Relaxed point defects in In3GaN4 (Pmn21)

Each is one defect in a periodic cell, named by the atoms that it adds and removes. Nearby atoms may have rearranged, and its site needn't be the most stable one. Unless it was free, the lattice is the bulk crystal's, which may come from another functional.

N in place of one In atom (Ga8In23N33, charge +1, atomic moments summing to 0.8 μB), loosely relaxed in r2SCAN+rVV10:
64
Lattice="6.8861 5.9649 -5.571 6.8861 -5.9649 -5.571 -6.8861 5.9649 -5.571" pbc="T T T"
N 7.07 5.42 -16.175
Ga 6.926 5.098 -13.981
In 3.424 5.036 -13.903
N 5.335 4.091 -13.414
N 8.481 4.089 -13.372
N 3.441 7.009 -13.06
N 0.535 0.633 -11.33
Ga 3.463 0.906 -11.234
In 6.79 0.937 -11.153
In 1.594 3.908 -11.184
In 5.168 4.025 -11.187
In 8.597 4.05 -11.152
In 1.813 9.935 -11.177
Ga 10.233 1.051 -11.131
Ga 3.42 6.95 -11.11
N 1.51 1.517 -10.781
N 8.585 1.975 -10.557
N 3.361 5.036 -10.581
N 4.935 1.971 -10.533
N 1.793 7.904 -10.51
N -0.035 4.943 -10.305
N 6.872 4.98 -10.232
In 1.619 1.915 -8.46
In -1.757 1.971 -8.488
Ga 6.879 -1.021 -8.391
In 3.481 -0.939 -8.352
In 8.597 1.945 -8.387
In 5.148 2.004 -8.355
Ga -0.021 4.942 -8.357
In -3.392 5.005 -8.395
In 3.416 5.008 -8.412
In -1.689 7.974 -8.433
Ga 6.936 4.891 -8.277
In 1.694 7.952 -8.344
N 6.858 0.832 -7.764
N 1.608 3.977 -7.806
N 8.485 -1.956 -7.748
N 5.293 -1.937 -7.723
N -0.061 0.893 -7.7
N -1.608 3.999 -7.704
N 8.56 4.004 -7.749
N 5.271 4.076 -7.744
N -0.023 6.799 -7.746
N 3.387 1.073 -7.579
N -3.39 6.994 -7.58
N 3.385 6.951 -7.517
In 5.115 -1.973 -5.553
In -0.035 0.97 -5.553
In 6.861 0.951 -5.6
Ga 3.424 1.097 -5.61
In 1.73 3.989 -5.605
In 5.182 4.216 -5.604
In -1.702 3.879 -5.532
N 4.903 -3.98 -5.011
N 3.429 -0.747 -4.983
N 5.074 2.081 -5.03
N 1.789 1.943 -4.904
N -3.388 5.085 -4.946
N 3.4 5.161 -4.922
N -0.001 4.924 -4.765
N -1.844 1.845 -4.748
In 1.736 1.949 -2.741
In -1.678 1.913 -2.487
N 0.209 0.717 -1.568

N in place of one In atom (Ga8In23N33, charge -1, atomic moments summing to 0.7 μB), loosely relaxed in r2SCAN+rVV10:
64
Lattice="6.8861 5.9649 -5.571 6.8861 -5.9649 -5.571 -6.8861 5.9649 -5.571" pbc="T T T"
N 6.91 5.237 -15.806
Ga 6.886 5.043 -13.68
N 5.267 4.045 -13.347
N 8.505 4.047 -13.343
N 3.431 7.01 -13.099
In 6.88 0.925 -11.167
In 5.107 3.958 -11.16
In 8.666 3.96 -11.158
Ga 3.438 6.992 -11.164
In 1.799 9.934 -11.218
Ga 3.434 1.015 -11.137
Ga 10.33 1.023 -11.136
In 1.7 3.922 -11.124
N 0.027 0.377 -10.78
N 8.678 1.9 -10.55
N 5.08 1.9 -10.547
N 3.419 5.144 -10.542
N 1.788 7.917 -10.535
N 1.965 1.964 -10.447
N 6.885 4.788 -10.406
N 0.001 4.939 -10.318
Ga 6.887 4.937 -8.453
Ga 6.887 -1.02 -8.373
In 3.462 -0.924 -8.354
In -1.682 1.957 -8.364
In 1.677 1.956 -8.358
In 5.169 1.967 -8.396
In 8.606 1.966 -8.4
Ga 0.001 4.955 -8.377
In 3.423 5.036 -8.388
In -1.71 7.939 -8.374
In 1.709 7.94 -8.372
In 10.309 -0.923 -8.35
N 6.887 0.838 -7.758
N 5.275 4.042 -7.764
N 8.5 4.041 -7.768
N -0.001 6.806 -7.758
N 5.274 -1.913 -7.728
N 8.5 -1.916 -7.724
N -1.605 4.046 -7.739
N 1.609 4.045 -7.741
N -0.003 0.886 -7.536
N 3.455 1.047 -7.531
N -3.417 6.995 -7.52
N 3.416 6.995 -7.518
In 5.18 -2.025 -5.558
In 6.888 0.918 -5.606
Ga 3.447 1.035 -5.596
In -1.726 3.979 -5.585
In 1.732 3.986 -5.586
In 5.09 3.979 -5.644
In 0 0.953 -5.275
N 3.462 -0.807 -4.971
N 5.101 1.959 -4.967
N 4.884 -3.964 -4.869
N -1.915 1.974 -4.931
N 1.913 1.981 -4.935
N -3.457 5.122 -4.949
N 3.461 5.128 -4.945
N 0.001 4.919 -4.748
In 3.467 -0.931 -2.818
N 0 0.846 -2.814
In -1.725 1.977 -2.721
In 1.725 1.977 -2.727

N in place of one In atom (Ga8In23N33, charge -3, atomic moments summing to 0.6 μB), loosely relaxed in r2SCAN+rVV10:
64
Lattice="6.8861 5.9649 -5.571 6.8861 -5.9649 -5.571 -6.8861 5.9649 -5.571" pbc="T T T"
In 3.45 5.049 -13.88
Ga 6.918 4.937 -13.835
N 5.241 4.064 -13.219
N 8.598 4.062 -13.231
N 3.476 7.02 -13.079
In 6.899 0.951 -11.16
Ga 3.558 1.077 -11.212
Ga 10.337 1.076 -11.102
In 5.147 3.985 -11.105
In 8.709 3.955 -11.113
In 0.057 6.936 -11.119
Ga 3.476 6.965 -11.145
In 1.734 9.981 -11.12
N 0.684 0.724 -11.015
In 1.809 3.769 -11.003
N 5.106 1.929 -10.473
N 8.668 1.902 -10.489
N 3.469 5.142 -10.468
N 1.908 7.873 -10.543
N 6.933 4.806 -10.38
N 0.087 4.945 -10.308
N 0.022 10.139 -9.974
In -1.649 8.049 -8.463
In 1.674 2.053 -8.446
Ga 0.033 5.008 -8.363
Ga 6.925 4.969 -8.443
In -3.396 5.056 -8.372
In 1.727 8.019 -8.403
Ga 6.911 -0.977 -8.325
In 3.459 -0.873 -8.344
In -1.64 1.976 -8.342
In 5.201 2.016 -8.311
In 8.647 2.003 -8.335
In 3.466 5.085 -8.316
N 0.013 6.867 -7.755
N 5.286 -1.865 -7.719
N 8.509 -1.899 -7.657
N 6.918 0.876 -7.712
N -1.569 4.087 -7.712
N 1.632 4.125 -7.679
N 5.317 4.09 -7.724
N 8.534 4.084 -7.719
N 0.048 0.829 -7.635
N 3.426 1.111 -7.57
N -3.374 7.048 -7.555
N 3.444 7.06 -7.49
N 6.534 -5.338 -5.873
Ga 3.435 1.058 -5.617
In -1.73 4.03 -5.567
In 5.201 4.045 -5.554
In 5.204 -1.925 -5.542
In 1.76 4.052 -5.545
In 0.026 0.955 -5.345
N 3.459 -0.763 -4.952
N 5.051 1.906 -5.033
N -1.879 2.003 -4.959
N 1.904 2.022 -4.974
N -3.457 5.23 -4.95
N 3.484 5.177 -4.913
N 4.793 -3.809 -4.798
N 0 4.956 -4.706
N 0.029 0.897 -2.891
In -1.712 2.028 -2.753
In 1.764 2.034 -2.785

Ga in place of one N atom (Ga9In24N31, charge +2), loosely relaxed in r2SCAN+rVV10:
64
Lattice="6.8861 5.9649 -5.571 6.8861 -5.9649 -5.571 -6.8861 5.9649 -5.571" pbc="T T T"
Ga 6.771 4.637 -14.151
N 5.221 4.005 -13.317
N 8.494 4.119 -13.328
N 3.556 7.049 -13.117
Ga 3.435 1.008 -11.183
Ga 10.313 1.018 -11.153
In 1.717 4.095 -11.198
Ga 3.474 6.999 -11.168
In 1.756 9.94 -11.181
In 6.846 0.952 -11.122
In 5.12 3.968 -11.135
In 8.587 3.91 -11.026
N 1.808 1.978 -10.705
N 5.006 1.916 -10.505
N 8.697 1.883 -10.503
N 3.448 5.162 -10.538
N 1.833 7.894 -10.543
N -0.027 10.872 -10.423
N -0.009 4.972 -10.308
N 6.828 4.786 -10.207
In 1.491 2.256 -8.617
In 3.572 -0.977 -8.474
Ga 6.886 -0.981 -8.395
In 10.319 -0.888 -8.385
In -1.558 1.99 -8.413
In 5.084 1.968 -8.358
Ga -0.026 5.04 -8.369
In 3.441 5.08 -8.381
In -1.764 7.891 -8.394
In 1.708 7.913 -8.389
In 8.623 1.949 -8.342
Ga 6.846 4.863 -8.294
N 8.501 -1.852 -7.759
N 6.838 0.865 -7.755
N -1.616 4.069 -7.784
N 5.304 -1.898 -7.703
N 5.189 4.005 -7.728
N 8.494 4.004 -7.738
N 1.602 4.166 -7.731
N -0.022 6.874 -7.717
N 3.176 1.013 -7.547
N -3.448 6.966 -7.541
N 3.416 7.042 -7.522
Ga 1.368 0.153 -7.095
In 6.846 -5.011 -5.643
In 6.88 0.96 -5.598
In -1.712 3.988 -5.64
In 1.71 4.019 -5.569
In 5.069 3.982 -5.608
In 5.147 -1.941 -5.541
Ga 3.415 1.051 -5.507
In -0.019 0.918 -5.102
N 5.039 -4.021 -5.008
N 3.4 -0.824 -4.972
N 5.048 1.929 -4.987
N -3.439 5.125 -5.003
N 3.425 5.153 -4.956
N -1.843 1.966 -4.908
N 1.86 2.015 -4.835
N -0.03 4.941 -4.756
In 3.412 -0.963 -2.799
In -1.748 2.021 -2.73
In 1.734 2.032 -2.681
N -0.021 0.814 -2.249

Ga in place of one N atom (Ga9In24N31, charge +4), loosely relaxed in r2SCAN+rVV10:
64
Lattice="6.8861 5.9649 -5.571 6.8861 -5.9649 -5.571 -6.8861 5.9649 -5.571" pbc="T T T"
Ga 6.885 4.938 -13.955
In 3.516 5.054 -13.94
N 5.288 4.005 -13.323
N 8.483 4.007 -13.322
N 3.47 7.02 -13.117
In 1.802 3.937 -11.321
Ga 3.425 1.028 -11.203
Ga 10.342 1.028 -11.202
In 5.139 4.034 -11.169
In 8.627 4.035 -11.169
Ga 3.411 6.953 -11.185
In 1.676 9.966 -11.192
In 6.885 1.202 -10.985
N 1.809 1.957 -10.56
N 1.804 7.882 -10.564
N 5.001 1.968 -10.548
N 8.768 1.97 -10.545
N 3.376 5.12 -10.544
N 6.883 4.923 -10.338
N -0.004 10.894 -10.319
Ga 0.023 4.974 -9.231
Ga 6.881 -1.007 -8.471
In 3.371 -0.912 -8.368
In -1.686 1.972 -8.389
In 1.682 1.974 -8.391
In 5.115 2 -8.384
In 8.654 2 -8.381
Ga 6.884 4.943 -8.398
In 3.428 5.031 -8.372
In -1.717 7.931 -8.39
In 1.716 7.934 -8.389
N 5.267 -1.929 -7.882
N 8.503 -1.929 -7.895
N 6.884 0.839 -7.875
N -1.5 4.089 -7.853
N 1.486 4.097 -7.867
N 0 6.644 -7.887
N -0.001 0.822 -7.77
N 5.254 4.042 -7.776
N 8.515 4.043 -7.777
N -3.427 6.996 -7.558
N 3.424 6.996 -7.557
N 3.412 1.057 -7.549
Ga -0.009 4.932 -6.922
In 5.082 -2.026 -5.737
In 6.883 1.062 -5.741
In 6.884 -5.049 -5.584
In -0.004 0.915 -5.625
Ga 3.468 0.991 -5.616
In 5.203 3.999 -5.621
In -1.959 3.872 -5.396
In 1.944 3.877 -5.38
N 5.072 -4.009 -4.985
N 3.504 -0.842 -4.974
N -1.843 1.848 -4.961
N 1.836 1.85 -4.964
N 5.075 1.916 -4.992
N -0.007 4.932 -4.975
N -3.523 5.165 -4.962
N 3.516 5.164 -4.964
In 3.457 -0.934 -2.803
In -1.706 1.904 -2.795
In 1.702 1.899 -2.796
N -0.002 0.807 -2.164

Ga in place of one N atom (Ga9In24N31, charge -2), loosely relaxed in r2SCAN+rVV10:
64
Lattice="6.8861 5.9649 -5.571 6.8861 -5.9649 -5.571 -6.8861 5.9649 -5.571" pbc="T T T"
Ga 6.864 4.946 -13.917
In 3.492 5.07 -13.943
N 8.508 4.037 -13.35
N 5.254 4.022 -13.283
N 3.456 7.051 -13.113
Ga 3.683 0.858 -11.22
In 6.982 0.921 -11.187
Ga 10.277 1.019 -11.174
In 8.612 3.966 -11.192
In 1.713 4.277 -11.244
Ga 3.478 7.072 -11.173
In 5.079 3.954 -11.129
In 1.73 10.055 -11.135
N 5.215 1.884 -10.556
Ga 1.848 1.971 -10.553
N 1.836 7.96 -10.578
N 8.72 1.938 -10.508
N 3.497 5.278 -10.505
N 6.872 4.817 -10.327
N -0.05 5.098 -10.303
N -0.089 10.79 -10.29
Ga 6.861 -0.976 -8.395
In 3.456 -0.915 -8.368
In -1.649 1.935 -8.391
In 5.111 1.941 -8.405
In 8.589 1.982 -8.357
Ga 6.853 4.893 -8.403
Ga 0.027 4.973 -8.369
In 3.38 5.011 -8.364
In -1.683 7.947 -8.378
In 1.725 7.954 -8.427
In 1.658 1.983 -8.116
N 8.518 -1.84 -7.88
N -1.576 4.006 -7.796
N 5.224 4.003 -7.777
N 0.036 6.826 -7.758
N 5.285 -1.915 -7.718
N 6.864 0.863 -7.743
N 8.479 4.038 -7.727
N -0.052 0.765 -7.567
N 1.588 4.098 -7.569
N -3.343 6.902 -7.607
N 3.419 7.008 -7.542
N 3.457 1.005 -7.423
In 6.682 -5.122 -5.64
In 5.215 -1.981 -5.556
In 6.855 1.056 -5.597
In -1.639 3.935 -5.645
In 5.094 3.961 -5.623
Ga 3.438 0.967 -5.495
In -0.005 0.876 -5.421
In 1.741 3.96 -5.418
N 4.939 -4.027 -4.955
N 3.439 -0.9 -4.969
N -3.32 4.998 -4.957
N 3.455 5.155 -4.953
N 5.017 1.949 -4.942
N -1.797 1.95 -4.938
N 1.832 1.884 -4.83
N -0.012 4.949 -4.751
In 3.449 -1.017 -2.83
In -1.746 2.002 -2.794
In 1.723 1.957 -2.589
N -0.079 0.779 -2.277

Ga in place of one N atom (Ga9In24N31, charge +3, atomic moments summing to 0.7 μB), loosely relaxed in r2SCAN+rVV10:
64
Lattice="6.8861 5.9649 -5.571 6.8861 -5.9649 -5.571 -6.8861 5.9649 -5.571" pbc="T T T"
Ga 6.756 4.614 -14.158
N 5.213 4.001 -13.313
N 8.483 4.178 -13.296
N 3.526 7.032 -13.103
Ga 3.437 1.006 -11.183
In 1.717 4.097 -11.216
Ga 3.45 6.997 -11.154
In 1.75 9.941 -11.194
In 6.845 0.947 -11.121
Ga 10.314 1.008 -11.135
In 5.115 3.968 -11.136
In 8.609 3.902 -11.021
N 1.799 1.974 -10.697
N 5.004 1.918 -10.5
N 8.697 1.878 -10.496
N 3.444 5.159 -10.533
N 1.824 7.908 -10.522
N -0.027 10.873 -10.42
N 6.846 4.825 -10.265
N 0.001 4.966 -10.303
In 1.618 2.299 -8.626
In 3.581 -0.984 -8.481
Ga 6.886 -0.991 -8.388
In 10.316 -0.9 -8.389
In -1.635 2.003 -8.394
In 5.105 1.962 -8.355
Ga -0.013 5.044 -8.37
In 3.45 5.097 -8.378
In -1.767 7.89 -8.391
In 1.704 7.927 -8.371
In 8.602 1.941 -8.337
Ga 6.855 4.873 -8.325
N 8.502 -1.875 -7.775
N 5.203 4.01 -7.754
N 8.492 4.003 -7.756
N -1.598 4.063 -7.778
N 5.303 -1.901 -7.691
N 6.836 0.85 -7.738
N 1.609 4.172 -7.718
N -0.022 6.877 -7.715
N 3.189 0.992 -7.539
N -3.451 6.963 -7.54
N 3.411 7.054 -7.503
Ga 1.362 0.187 -7.151
In 6.852 -5.021 -5.656
In 6.878 0.961 -5.581
In -1.717 4 -5.632
In 1.707 4.013 -5.559
In 5.076 3.98 -5.627
In 5.16 -1.946 -5.533
Ga 3.436 1.03 -5.506
In -0.061 0.95 -5.095
N 5.057 -4.035 -4.978
N 3.411 -0.835 -4.966
N 5.044 1.934 -4.984
N -3.448 5.126 -5.006
N 3.429 5.138 -4.959
N -1.875 1.98 -4.903
N 1.842 1.972 -4.884
N -0.03 4.936 -4.749
In 3.417 -0.964 -2.795
In -1.758 2.029 -2.723
In 1.736 2.016 -2.705
N -0.026 0.817 -2.266

Ga in place of one N atom (Ga9In24N31, charge +1, atomic moments summing to 0.7 μB), loosely relaxed in r2SCAN+rVV10:
64
Lattice="6.8861 5.9649 -5.571 6.8861 -5.9649 -5.571 -6.8861 5.9649 -5.571" pbc="T T T"
Ga 6.814 4.686 -14.132
N 5.24 3.996 -13.332
N 8.549 4.005 -13.325
N 3.571 7.054 -13.118
Ga 3.428 1.01 -11.175
In 5.139 3.971 -11.15
In 1.721 4.096 -11.195
Ga 3.478 6.997 -11.171
In 1.754 9.928 -11.178
In 6.851 0.956 -11.126
Ga 10.321 1.017 -11.144
In 8.583 3.917 -11.055
N 1.806 1.985 -10.688
N 1.832 7.875 -10.555
N 5.007 1.918 -10.508
N 8.7 1.885 -10.497
N 3.46 5.158 -10.545
N -0.031 10.839 -10.434
N -0.008 4.974 -10.304
N 6.834 4.819 -10.217
In 1.441 2.289 -8.602
In 3.552 -1.005 -8.455
Ga 6.889 -0.978 -8.391
In 10.343 -0.891 -8.382
In -1.522 2.019 -8.372
In 5.06 1.952 -8.361
Ga -0.034 5.049 -8.363
In 3.462 5.074 -8.387
In -1.769 7.896 -8.399
In 1.731 7.876 -8.393
In 8.629 1.949 -8.34
Ga 6.847 4.87 -8.302
N 8.508 -1.84 -7.756
N 6.833 0.869 -7.761
N -1.641 4.114 -7.777
N 5.314 -1.896 -7.692
N 5.197 3.988 -7.737
N 8.493 4.003 -7.74
N 1.614 4.206 -7.726
N -0.026 6.878 -7.719
N 3.146 1.008 -7.546
N -3.458 6.98 -7.531
N 3.445 7.016 -7.511
Ga 1.291 0.143 -7.203
In 6.847 -5.031 -5.611
In 6.867 0.961 -5.604
In -1.72 3.997 -5.638
In 1.713 4.021 -5.57
In 5.071 3.967 -5.611
In 5.144 -1.947 -5.527
Ga 3.384 1.042 -5.521
In -0.019 0.953 -5.198
N 5.041 -4.023 -4.978
N 3.396 -0.827 -4.971
N 5.028 1.912 -4.993
N -3.447 5.128 -4.99
N 3.432 5.149 -4.951
N -1.858 1.978 -4.888
N 1.862 2.026 -4.818
N -0.031 4.944 -4.754
In 3.395 -0.942 -2.802
In -1.734 2.017 -2.721
In 1.721 2.036 -2.678
N -0.017 0.81 -2.215

Ga in place of one N atom (Ga9In24N31, charge -1, atomic moments summing to 0.7 μB), loosely relaxed in r2SCAN+rVV10:
64
Lattice="6.8861 5.9649 -5.571 6.8861 -5.9649 -5.571 -6.8861 5.9649 -5.571" pbc="T T T"
In 3.499 5.07 -13.965
Ga 6.864 4.949 -13.915
N 5.253 4.022 -13.283
N 8.505 4.037 -13.347
N 3.449 7.038 -13.11
Ga 3.752 0.882 -11.262
In 1.786 4.309 -11.293
In 6.991 0.925 -11.189
Ga 10.282 1.015 -11.171
In 8.62 3.972 -11.187
Ga 3.475 7.076 -11.171
In 5.108 3.975 -11.131
In 1.711 10.033 -11.135
N 1.831 7.948 -10.569
N 5.212 1.903 -10.541
N 8.724 1.94 -10.506
Ga 1.825 1.983 -10.539
N 3.522 5.281 -10.489
N 6.887 4.835 -10.326
N 0.003 5.022 -10.314
N -0.095 10.787 -10.288
Ga 6.855 -0.977 -8.396
In 3.451 -0.919 -8.351
In -1.662 1.943 -8.376
In 5.124 1.94 -8.381
In 8.586 1.979 -8.353
Ga 6.853 4.892 -8.402
Ga 0.03 4.96 -8.367
In -1.684 7.955 -8.381
In 1.72 7.952 -8.416
In 3.388 5.009 -8.347
In 1.668 1.966 -8.09
N 8.517 -1.849 -7.889
N -1.588 4.019 -7.787
N 5.229 4 -7.771
N 0.022 6.816 -7.762
N 5.281 -1.918 -7.725
N 6.869 0.853 -7.733
N 8.478 4.037 -7.724
N -0.058 0.77 -7.57
N 1.589 4.084 -7.583
N -3.367 6.92 -7.601
N 3.414 7.006 -7.537
N 3.467 1.001 -7.42
In 6.667 -5.148 -5.654
In 5.211 -1.989 -5.562
In 6.864 1.017 -5.584
In 5.094 3.94 -5.619
In -1.671 3.97 -5.636
Ga 3.437 0.964 -5.495
In -0.02 0.892 -5.424
In 1.727 3.962 -5.431
N 3.451 -0.898 -4.961
N -3.374 5.073 -4.952
N 3.45 5.143 -4.968
N 4.953 -4.033 -4.948
N 5.031 1.921 -4.939
N -1.816 1.982 -4.944
N 1.831 1.887 -4.844
N -0.024 4.955 -4.753
In 3.438 -1.015 -2.826
In -1.759 1.999 -2.797
In 1.699 1.957 -2.622
N -0.089 0.779 -2.284

In in place of one N atom (Ga8In25N31, charge +2), loosely relaxed in r2SCAN+rVV10:
64
Lattice="6.8861 5.9649 -5.571 6.8861 -5.9649 -5.571 -6.8861 5.9649 -5.571" pbc="T T T"
Ga 6.794 4.485 -14.165
N 8.494 4.014 -13.355
N 5.205 3.944 -13.337
N 3.595 7.057 -13.12
In 1.725 4.151 -11.255
Ga 3.464 0.984 -11.215
In 5.139 3.952 -11.156
Ga 3.48 7.009 -11.168
In 6.87 0.958 -11.125
Ga 10.308 1.01 -11.133
In 8.583 3.934 -11.108
In 1.781 9.921 -11.15
N 1.833 2.002 -10.833
N 3.474 5.161 -10.552
N 1.817 7.863 -10.562
N 5.012 1.905 -10.52
N 8.711 1.906 -10.502
N -0.024 10.857 -10.42
N 0.005 4.97 -10.305
N 6.839 4.713 -10.163
In 1.694 2.389 -8.766
Ga 6.877 -0.967 -8.416
In 3.479 -0.93 -8.416
In 10.346 -0.88 -8.39
In -1.517 2.012 -8.423
In 5.104 1.96 -8.373
Ga -0.009 5.03 -8.363
In 3.498 5.104 -8.39
In -1.765 7.837 -8.416
In 1.715 7.858 -8.409
In 8.648 1.95 -8.348
Ga 6.868 4.79 -8.248
N 8.504 -1.837 -7.803
N 6.86 0.872 -7.771
N -1.602 4.067 -7.77
N 5.279 -1.819 -7.685
N 5.198 3.987 -7.708
N 8.525 3.988 -7.698
N 1.649 4.213 -7.735
N -0.023 6.855 -7.716
N 3.182 1.077 -7.567
N -3.446 6.926 -7.567
N 3.416 7.028 -7.493
In 0.938 0.456 -7.137
In 6.866 -5.029 -5.647
In 6.863 0.959 -5.618
In -1.725 3.995 -5.616
In 1.706 3.998 -5.576
In 5.058 3.966 -5.598
In 5.154 -1.93 -5.528
Ga 3.396 1.029 -5.549
N 5.062 -4.03 -5.021
N 3.395 -0.833 -4.987
N 5.028 1.909 -5.001
N -3.444 5.136 -4.967
N 3.42 5.141 -4.953
N 1.809 1.964 -4.874
N -1.923 2.016 -4.807
N -0.024 4.942 -4.772
In -0.141 0.885 -4.749
In 3.415 -0.993 -2.821
In 1.771 2.045 -2.671
In -1.804 2.106 -2.631
N -0.034 0.816 -2.303

In in place of one N atom (Ga8In25N31, charge +4), loosely relaxed in r2SCAN+rVV10:
64
Lattice="6.8861 5.9649 -5.571 6.8861 -5.9649 -5.571 -6.8861 5.9649 -5.571" pbc="T T T"
Ga 6.884 4.944 -13.952
In 3.518 5.06 -13.958
N 5.284 4.023 -13.314
N 8.484 4.023 -13.313
N 3.455 7.012 -13.111
In 1.884 3.879 -11.398
Ga 3.435 1.017 -11.2
Ga 10.333 1.021 -11.201
In 5.148 4.042 -11.161
In 8.619 4.043 -11.16
Ga 3.402 6.949 -11.18
In 1.681 9.975 -11.185
In 6.885 1.196 -10.996
N 5 1.977 -10.555
N 8.768 1.979 -10.552
N 1.819 1.944 -10.544
N 3.368 5.114 -10.531
N 1.801 7.888 -10.549
N 6.883 4.934 -10.328
N -0.004 10.894 -10.314
In 0.027 4.983 -9.397
Ga 6.881 -1.009 -8.493
In 3.367 -0.906 -8.382
In -1.699 1.972 -8.372
In 1.694 1.973 -8.37
In 5.105 2.007 -8.404
In 8.662 2.006 -8.401
Ga 6.884 4.943 -8.387
In -3.433 5.026 -8.355
In 3.431 5.025 -8.354
In -1.718 7.947 -8.369
In 1.713 7.95 -8.369
N 5.262 -1.939 -7.924
N 8.506 -1.94 -7.939
N 6.883 0.846 -7.918
N -0.002 0.83 -7.775
N 5.259 4.039 -7.769
N 8.51 4.039 -7.769
N 1.538 4.067 -7.754
N -0.002 6.71 -7.778
N -1.554 4.06 -7.745
N -3.431 7 -7.556
N 3.425 6.999 -7.557
N 3.427 1.049 -7.541
Ga -0.014 4.934 -6.941
In 5.009 -2.073 -5.808
In 6.878 1.163 -5.817
In 6.884 -5.043 -5.57
In -0.005 0.92 -5.63
Ga 3.475 0.988 -5.61
In 5.197 4.011 -5.615
In -1.95 3.865 -5.4
In 1.935 3.872 -5.392
N 5.063 -4.018 -4.973
N 3.508 -0.846 -4.96
N -1.849 1.835 -4.964
N 1.839 1.84 -4.971
N 5.075 1.927 -4.977
N -0.008 4.933 -4.98
N -3.518 5.161 -4.962
N 3.51 5.163 -4.966
In -1.702 1.886 -2.812
In 1.698 1.881 -2.82
N -0.002 0.805 -2.149

In in place of one N atom (Ga8In25N31, charge -2), loosely relaxed in r2SCAN+rVV10:
64
Lattice="6.8861 5.9649 -5.571 6.8861 -5.9649 -5.571 -6.8861 5.9649 -5.571" pbc="T T T"
In 3.519 5.086 -13.954
Ga 6.867 4.941 -13.916
N 8.514 4.035 -13.359
N 5.258 4.018 -13.283
N 3.467 7.064 -13.122
In 1.714 4.393 -11.307
Ga 3.744 0.811 -11.239
In 7.004 0.92 -11.206
Ga 10.264 1.022 -11.186
In 8.615 3.959 -11.202
Ga 3.49 7.096 -11.183
In 5.064 3.944 -11.134
In 1.729 10.064 -11.14
N 5.242 1.873 -10.57
N 1.837 7.967 -10.592
N 8.72 1.938 -10.509
In 1.821 2.021 -10.485
N 3.515 5.31 -10.51
N 6.868 4.783 -10.328
N -0.058 5.135 -10.311
N -0.102 10.767 -10.292
Ga 6.846 -0.962 -8.406
In 3.457 -0.914 -8.378
In -1.625 1.932 -8.409
In 5.101 1.937 -8.42
In 8.59 1.982 -8.362
Ga 6.85 4.874 -8.41
Ga 0.036 4.973 -8.379
In 3.369 5.003 -8.374
In -1.682 7.947 -8.372
In 1.727 7.954 -8.443
N 8.525 -1.82 -7.935
In 1.653 1.979 -7.934
N -1.566 4.001 -7.814
N 5.215 3.997 -7.782
N 0.04 6.828 -7.77
N 5.286 -1.911 -7.72
N 6.861 0.871 -7.744
N 8.476 4.035 -7.728
N -3.344 6.89 -7.615
N 3.416 7.005 -7.552
N -0.071 0.742 -7.528
N 1.586 4.12 -7.529
N 3.482 0.984 -7.396
In 6.615 -5.166 -5.679
In -1.619 3.924 -5.668
In 5.232 -1.984 -5.558
In 6.837 1.092 -5.601
In 5.077 3.944 -5.633
Ga 3.448 0.945 -5.471
In -0.029 0.847 -5.376
In 1.742 3.98 -5.368
N 4.919 -4.027 -4.966
N 3.442 -0.92 -4.965
N -3.303 4.968 -4.968
N 3.469 5.166 -4.957
N -1.793 1.961 -4.935
N 5.002 1.953 -4.927
N 1.827 1.876 -4.848
N -0.025 4.961 -4.755
In 3.449 -1.034 -2.833
In -1.756 2.013 -2.797
In 1.719 1.96 -2.586
N -0.088 0.771 -2.311

In in place of one N atom (Ga8In25N31, charge +3, atomic moments summing to 0.7 μB), loosely relaxed in r2SCAN+rVV10:
64
Lattice="6.8861 5.9649 -5.571 6.8861 -5.9649 -5.571 -6.8861 5.9649 -5.571" pbc="T T T"
Ga 6.778 4.512 -14.183
N 5.209 3.959 -13.334
N 8.469 4.105 -13.315
N 3.551 7.03 -13.1
In 1.72 4.139 -11.271
Ga 3.466 0.981 -11.22
In 5.129 3.955 -11.158
In 1.771 9.927 -11.176
In 6.866 0.946 -11.127
Ga 10.305 0.997 -11.117
In 8.615 3.913 -11.084
Ga 3.442 7.001 -11.149
N 1.824 1.987 -10.809
N 5.012 1.91 -10.518
N 8.705 1.893 -10.492
N 3.462 5.153 -10.542
N 1.8 7.885 -10.535
N -0.024 10.861 -10.435
N 0.015 4.959 -10.304
N 6.857 4.779 -10.243
In 1.846 2.404 -8.765
Ga 6.877 -0.979 -8.41
In 3.492 -0.935 -8.429
In 10.339 -0.898 -8.399
In -1.59 1.991 -8.386
In 5.137 1.954 -8.37
Ga 0.006 5.021 -8.368
In 3.494 5.127 -8.382
In -1.758 7.852 -8.41
In 1.697 7.901 -8.384
In 8.631 1.941 -8.341
Ga 6.878 4.814 -8.293
N 8.504 -1.868 -7.82
N 6.865 0.855 -7.751
N -1.582 4.046 -7.768
N 5.278 -1.821 -7.672
N 5.214 4 -7.75
N 8.519 3.993 -7.731
N 1.653 4.191 -7.728
N -0.022 6.849 -7.717
N 3.215 1.06 -7.561
N -3.441 6.927 -7.572
N 3.392 7.046 -7.476
In 0.977 0.481 -7.119
In 6.863 -5.033 -5.659
In 6.862 0.955 -5.596
In -1.729 4.002 -5.614
In 1.703 3.987 -5.571
In 5.07 3.967 -5.629
In 5.167 -1.942 -5.515
Ga 3.429 1.011 -5.546
N 5.07 -4.047 -4.984
N 3.412 -0.842 -4.98
N 5.028 1.921 -4.996
N -3.452 5.135 -4.978
N 3.423 5.121 -4.962
N 1.783 1.912 -4.94
N -1.966 2.029 -4.803
N -0.024 4.93 -4.766
In -0.19 0.935 -4.735
In 3.432 -0.998 -2.817
In 1.774 2.023 -2.701
In -1.829 2.117 -2.62
N -0.046 0.829 -2.319
